Relaxed point defects in LaZnSbO (P4/nmm)

Each is one defect in a periodic cell, named by the atoms that it adds and removes. Nearby atoms may have rearranged, and its site needn't be the most stable one. Unless it was free, the lattice is the bulk crystal's, which may come from another functional.

Zn in place of one O atom (La12O11Sb12Zn13, charge -2), loosely relaxed in r2SCAN:
48
Lattice="-4.2273 8.4547 0 0 -4.2273 -9.6045 -8.4547 -8.4547 0" pbc="T T T"
Zn -5.307 -7.483 -9.553
Zn -9.467 -3.185 -9.554
Zn -7.456 -9.42 -9.49
Zn -7.357 -5.303 -9.535
Zn -5.088 -3.197 -9.368
Zn -7.384 -0.911 -9.336
Sb -5.261 2.962 -8.13
Sb -1.238 -1.08 -8.026
Sb -9.52 -5.342 -7.914
Sb -5.261 -5.395 -7.822
Sb -9.583 -1.15 -7.783
Sb -5.357 -1.188 -7.663
La -11.948 -3.29 -6.326
La -3.207 1.006 -6.06
La -7.344 -7.462 -5.975
La -3.245 -3.209 -5.985
La -7.305 -3.13 -5.871
La -7.341 1.033 -5.937
O -7.546 -9.546 -5.084
O -3.272 3.048 -4.983
O -9.513 -7.448 -4.874
O -1.126 -3.233 -4.932
O -7.347 -5.314 -4.776
O -3.153 -1.085 -4.809
O -5.266 1.053 -4.786
O -7.377 3.159 -4.793
O -5.26 -3.192 -4.678
O -9.456 1.076 -4.735
O -7.288 -0.935 -4.624
Zn -9.902 -2.802 -4.512
La -0.993 -1.093 -3.763
La -9.536 -5.418 -3.742
La -5.226 3.183 -3.667
La -5.272 -5.251 -3.593
La -5.2 -1.005 -3.588
La -9.178 -0.549 -3.14
Sb -11.406 -3.057 -2.254
Sb -7.379 -3.156 -1.707
Sb -3.176 1.138 -1.695
Sb -7.407 -7.28 -1.648
Sb -3.164 -3.193 -1.649
Sb -7.179 1.232 -1.452
Zn -9.659 -3.208 -0.193
Zn -11.541 -1.162 -0.191
Zn -5.059 5.059 -0.25
Zn -3.36 3.365 -0.115
Zn -3.23 -1.059 -0.04
Zn -1.095 0.991 -0.018

Zn in place of one O atom (La12O11Sb12Zn13, charge +1, atomic moments summing to 0.5 μB), loosely relaxed in r2SCAN:
48
Lattice="-4.2273 8.4547 0 0 -4.2273 -9.6045 -8.4547 -8.4547 0" pbc="T T T"
Zn -5.173 -3.249 -9.597
Zn -9.56 -3.177 -9.55
Zn -1.157 -3.184 -9.481
Zn -7.404 -0.996 -9.455
Zn -7.4 -9.413 -9.421
Sb -5.134 -5.555 -8.104
Sb -9.529 -5.348 -7.931
Sb -5.206 -1.052 -7.919
Sb -5.295 3.072 -7.924
Sb -9.569 -9.493 -7.849
Sb -9.507 -1.159 -7.742
La -6.928 -3.542 -6.561
La -7.404 -7.47 -5.954
La -3.119 -3.199 -5.972
La -11.765 -3.131 -5.967
La -7.456 0.991 -5.872
La -3.199 1.034 -5.93
O -7.353 -5.302 -4.964
Zn -8.968 -2.516 -5.005
O -5.277 -3.228 -4.944
O -9.55 -7.401 -4.795
O -1.087 -3.19 -4.782
O -3.201 -1.068 -4.776
O -5.323 1.011 -4.761
O -7.403 3.158 -4.805
O -3.139 3.246 -4.833
O -7.475 -9.44 -4.693
O -5.348 -7.348 -4.683
O -7.568 -1.005 -4.632
La -9.472 -5.318 -3.721
La -5.322 -5.218 -3.655
La -5.387 -1.097 -3.683
La -1.109 -1.023 -3.604
La -5.303 3.155 -3.637
La -9.694 -0.6 -3.151
Sb -7.485 -3.222 -1.766
Sb -3.153 5.294 -1.765
Sb -3.174 -3.243 -1.749
Sb -3.152 1.108 -1.729
Sb -7.533 -7.228 -1.557
Sb -7.37 1.141 -1.557
Zn -5.319 -3.423 -0.157
Zn -3.046 -1.087 -0.169
Zn -5.248 5.231 -0.101
Zn -9.556 -3.211 -0.013
Zn -7.398 -1.126 -0.032
Zn -11.65 -1.046 -0.015
Zn -3.136 3.217 -0.046

Zn in place of one O atom (La12O11Sb12Zn13, charge -1, atomic moments summing to 0.5 μB), loosely relaxed in r2SCAN:
48
Lattice="-4.2273 8.4547 0 0 -4.2273 -9.6045 -8.4547 -8.4547 0" pbc="T T T"
Zn -5.271 -7.494 -9.598
Zn -7.329 -5.262 -9.571
Zn -9.432 -3.16 -9.594
Zn -7.483 -9.419 -9.533
Zn -5.081 -3.188 -9.35
Zn -7.371 -0.899 -9.323
Sb -5.308 2.939 -8.112
Sb -9.511 -5.347 -7.961
Sb -1.26 -1.073 -8.046
Sb -5.272 -5.413 -7.846
Sb -9.604 -1.133 -7.828
Sb -5.377 -1.199 -7.62
La -11.974 -3.314 -6.437
La -3.19 0.991 -6.055
La -3.254 -3.233 -5.984
La -7.327 -7.482 -5.945
La -7.342 1.028 -5.921
La -7.378 -3.133 -5.821
O -7.484 -9.634 -5.079
O -1.111 -3.252 -4.976
O -3.204 3.079 -4.971
O -9.491 -7.474 -4.859
O -7.387 -5.299 -4.781
O -3.136 -1.09 -4.813
O -5.25 1.057 -4.782
O -7.38 3.155 -4.794
O -5.285 -3.197 -4.7
O -9.463 1.069 -4.703
O -7.306 -0.95 -4.603
Zn -10.134 -2.679 -4.481
La -0.982 -1.136 -3.769
La -9.552 -5.409 -3.733
La -5.214 3.195 -3.68
La -5.275 -5.231 -3.598
La -5.175 -1.01 -3.596
La -9.127 -0.553 -3.097
Sb -11.399 -3.017 -2.101
Sb -7.388 -7.276 -1.667
Sb -3.119 -3.206 -1.673
Sb -7.328 -3.143 -1.725
Sb -3.181 1.132 -1.691
Sb -7.134 1.273 -1.469
Zn -9.549 -3.196 -0.184
Zn -11.585 -1.1 -0.15
Zn -5.103 5.017 -0.177
Zn -3.243 -1.069 -0.066
Zn -3.396 3.337 -0.104
Zn -1.087 0.97 -0.044

Zn in place of one Sb atom (La12O12Sb11Zn13, charge +1), relaxed in r2SCAN:
48
Lattice="-4.2273 8.4547 0 0 -4.2273 -9.6045 -8.4547 -8.4547 0" pbc="T T T"
Zn -7.392 -9.498 -9.555
Zn -5.285 -3.16 -9.585
Zn -5.202 -7.426 -9.495
Zn -3.216 -5.289 -9.54
Zn -7.427 -1.052 -9.546
Sb -9.615 -9.383 -8.079
Sb -9.611 -5.421 -8.096
Sb -5.325 -5.267 -7.875
Sb -9.545 -1.109 -7.86
Sb -5.298 -0.985 -7.941
Sb -5.309 3.145 -7.941
La -7.395 -3.183 -5.954
La -3.17 -3.163 -5.958
La -7.392 1.043 -5.964
La -7.416 -7.42 -5.93
La -11.634 -3.185 -5.912
La -3.169 1.076 -5.924
O -9.521 -7.41 -4.775
O -7.405 -5.278 -4.826
O -3.156 -5.262 -4.815
O -9.515 -3.195 -4.778
O -5.274 -3.173 -4.842
O -11.644 -1.088 -4.75
O -7.389 -1.051 -4.805
O -3.155 -1.033 -4.818
O -9.52 1.021 -4.8
O -5.3 1.069 -4.788
O -3.163 3.215 -4.731
O -5.269 5.29 -4.742
La -5.271 -5.287 -3.687
La -5.28 -1.043 -3.667
La -9.489 -5.261 -3.607
La -9.485 -1.056 -3.626
La -1.075 -1.036 -3.613
La -5.317 3.167 -3.617
Sb -7.401 -7.412 -1.702
Sb -7.149 -3.215 -1.724
Sb -3.2 -3.152 -1.672
Sb -7.399 1.061 -1.673
Sb -3.191 1.075 -1.682
Zn -3.052 5.308 -1.575
Zn -9.411 -3.171 -0.462
Zn -5.136 5.286 -0.311
Zn -11.771 -1.085 -0.11
Zn -3.313 3.23 -0.121
Zn -7.379 -1.098 -0.004
Zn -9.525 1.051 -0.012
Zn -1.062 1.061 -0.002

Zn in place of one Sb atom (La12O12Sb11Zn13, charge -1), loosely relaxed in r2SCAN:
48
Lattice="-4.2273 8.4547 0 0 -4.2273 -9.6045 -8.4547 -8.4547 0" pbc="T T T"
Zn -7.422 -9.526 -9.56
Zn -7.433 -5.329 -9.559
Zn -9.525 -3.202 -9.57
Zn -5.262 -3.135 -9.559
Zn -7.374 -1.003 -9.557
Zn -3.142 -5.283 -9.546
Zn -1.054 -3.168 -9.534
Sb -9.533 -9.439 -7.945
Sb -9.521 -5.327 -7.916
Sb -5.286 -5.289 -7.914
Sb -9.514 -1.046 -7.906
Sb -5.281 -0.988 -7.921
Sb -5.27 3.118 -7.923
La -7.379 -3.176 -5.973
La -3.181 -3.175 -5.991
La -7.408 -7.394 -5.949
La -11.616 -3.186 -5.947
La -3.162 1.041 -5.939
La -7.387 1.056 -5.924
O -9.475 -3.186 -4.853
O -1.101 -3.182 -4.864
O -3.167 3.165 -4.854
O -7.391 -9.482 -4.842
O -9.512 -7.419 -4.756
O -7.384 -5.263 -4.782
O -3.177 -5.259 -4.791
O -5.287 -3.179 -4.799
O -3.175 -1.054 -4.8
O -7.388 -1.048 -4.785
O -9.517 1.035 -4.768
O -5.286 1.055 -4.756
La -5.282 -5.288 -3.64
La -9.54 -5.238 -3.638
La -9.541 -1.103 -3.625
La -1.042 -1.09 -3.637
La -5.287 -1.046 -3.634
La -5.259 3.237 -3.625
Zn -3.177 5.267 -2.001
Sb -7.368 -3.218 -1.678
Sb -3.2 -3.126 -1.686
Sb -7.406 -7.544 -1.627
Sb -7.392 1.061 -1.646
Sb -3.158 1.19 -1.623
Zn -9.753 -3.141 -0.375
Zn -5.049 5.27 -0.374
Zn -11.625 -1.371 -0.053
Zn -3.192 3.465 -0.052
Zn -5.284 -3.173 -0.005

Zn in place of one Sb atom (La12O12Sb11Zn13, charge -3), loosely relaxed in r2SCAN:
48
Lattice="-4.2273 8.4547 0 0 -4.2273 -9.6045 -8.4547 -8.4547 0" pbc="T T T"
Zn -9.572 -3.177 -9.565
Zn -5.216 -3.151 -9.552
Zn -7.47 -9.439 -9.524
Zn -3.106 -5.368 -9.529
Zn -7.452 -5.303 -9.502
Zn -1.055 -3.169 -9.502
Zn -7.344 -1.033 -9.5
Sb -9.576 -9.463 -7.909
Sb -9.576 -5.285 -7.906
Sb -5.272 -5.303 -7.887
Sb -9.527 -1.03 -7.883
Sb -5.217 -1.035 -7.9
Sb -5.228 3.133 -7.904
La -7.43 -7.375 -5.955
La -7.395 -3.161 -5.98
La -3.148 -3.186 -5.983
La -3.148 1.028 -5.951
La -11.628 -3.179 -5.926
La -7.376 1.053 -5.923
O -7.396 -9.442 -4.839
O -9.519 -7.408 -4.762
O -7.393 -5.246 -4.794
O -9.48 -3.167 -4.84
O -5.289 -3.185 -4.795
O -1.101 -3.195 -4.831
O -3.165 -1.073 -4.779
O -7.391 -1.04 -4.779
O -5.281 1.03 -4.751
O -9.522 1.055 -4.766
O -7.394 3.175 -4.774
O -3.169 3.151 -4.833
La -5.294 -5.278 -3.627
La -9.564 -5.227 -3.594
La -9.574 -1.089 -3.598
La -5.28 -1.066 -3.614
La -1.027 -1.092 -3.588
La -5.239 3.224 -3.589
Zn -3.165 5.289 -2.051
Sb -7.43 -7.332 -1.653
Sb -3.185 -3.206 -1.667
Sb -7.382 -3.141 -1.66
Sb -3.149 0.979 -1.65
Sb -7.397 1.053 -1.614
Zn -9.803 -3.167 -0.382
Zn -3.155 3.424 -0.368
Zn -4.983 5.254 -0.389
Zn -11.643 -1.324 -0.329
Zn -5.284 -3.172 -0.009

Zn in place of one Sb atom (La12O12Sb11Zn13, charge -2, atomic moments summing to 0.5 μB), relaxed in r2SCAN:
48
Lattice="-4.2273 8.4547 0 0 -4.2273 -9.6045 -8.4547 -8.4547 0" pbc="T T T"
Zn -9.554 -3.19 -9.564
Zn -5.238 -3.143 -9.567
Zn -7.448 -9.465 -9.531
Zn -7.444 -5.31 -9.538
Zn -3.129 -5.325 -9.523
Zn -1.048 -3.171 -9.524
Zn -7.372 -1.014 -9.54
Sb -9.568 -9.446 -7.931
Sb -9.556 -5.315 -7.912
Sb -5.288 -5.292 -7.893
Sb -9.519 -1.039 -7.89
Sb -5.24 -1.002 -7.933
Sb -5.238 3.116 -7.922
La -7.391 -3.174 -5.964
La -3.163 -3.185 -5.977
La -7.421 -7.393 -5.941
La -11.625 -3.189 -5.933
La -7.38 1.048 -5.918
La -3.158 1.034 -5.933
O -7.395 -9.469 -4.834
O -9.517 -7.416 -4.761
O -7.391 -5.259 -4.79
O -3.173 -5.274 -4.78
O -9.482 -3.176 -4.835
O -5.288 -3.185 -4.799
O -1.101 -3.19 -4.837
O -3.166 -1.067 -4.789
O -7.391 -1.048 -4.781
O -9.52 1.048 -4.769
O -5.286 1.037 -4.754
O -3.164 3.157 -4.833
La -5.293 -5.281 -3.638
La -9.544 -5.237 -3.612
La -9.558 -1.086 -3.611
La -5.283 -1.059 -3.633
La -1.034 -1.086 -3.608
La -5.252 3.222 -3.607
Zn -3.167 5.276 -2.024
Sb -7.372 -3.177 -1.67
Sb -3.196 -3.157 -1.674
Sb -7.413 -7.416 -1.645
Sb -7.398 1.059 -1.632
Sb -3.149 1.066 -1.647
Zn -9.773 -3.15 -0.38
Zn -5.014 5.275 -0.386
Zn -11.621 -1.339 -0.215
Zn -3.162 3.441 -0.229
Zn -5.282 -3.167 0.001

Zn in place of one La atom (La11O12Sb12Zn13, charge -1), loosely relaxed in r2SCAN:
48
Lattice="-4.2273 8.4547 0 0 -4.2273 -9.6045 -8.4547 -8.4547 0" pbc="T T T"
Zn -7.392 -9.516 -9.577
Zn -11.621 -5.268 -9.594
Zn -1.044 -3.162 -9.599
Zn -3.144 -1.029 -9.602
Sb -5.297 -1.031 -7.973
Sb -9.499 -9.496 -7.928
Sb -9.519 -5.288 -7.936
Sb -5.281 -5.295 -7.934
Sb -9.506 -1.064 -7.926
Sb -5.279 3.16 -7.947
La -7.396 -7.481 -5.98
La -7.463 -3.178 -5.993
La -3.092 -3.162 -5.995
La -7.39 1.052 -6.018
La -3.158 1.124 -5.99
O -7.4 -5.292 -4.859
O -3.162 -5.273 -4.861
Zn -11.631 -3.159 -4.886
O -5.293 -3.18 -4.884
O -3.167 -1.024 -4.864
O -9.516 -7.405 -4.822
O -5.286 -7.417 -4.84
O -7.391 -1.044 -4.849
O -5.287 1.049 -4.843
O -3.168 3.206 -4.754
O -9.516 -3.177 -4.73
O -11.624 -1.073 -4.738
O -5.285 5.282 -4.747
La -5.297 -5.269 -3.714
La -5.286 -1.061 -3.71
La -5.307 3.151 -3.658
La -9.492 -5.297 -3.643
La -9.486 -1.033 -3.643
La -1.095 -1.032 -3.644
Sb -3.207 -3.172 -1.8
Sb -7.392 -7.389 -1.71
Sb -7.357 -3.199 -1.739
Sb -7.398 1.045 -1.716
Sb -3.176 1.054 -1.696
Sb -3.179 5.293 -1.74
Zn -9.482 -3.17 -0.058
Zn -5.346 5.303 -0.099
Zn -5.247 -3.184 -0.031
Zn -7.403 -1.104 -0.004
Zn -3.164 -1.095 -0.017
Zn -5.291 1.05 -0.015
Zn -9.513 1.056 0.001
Zn -7.43 3.204 -0.046
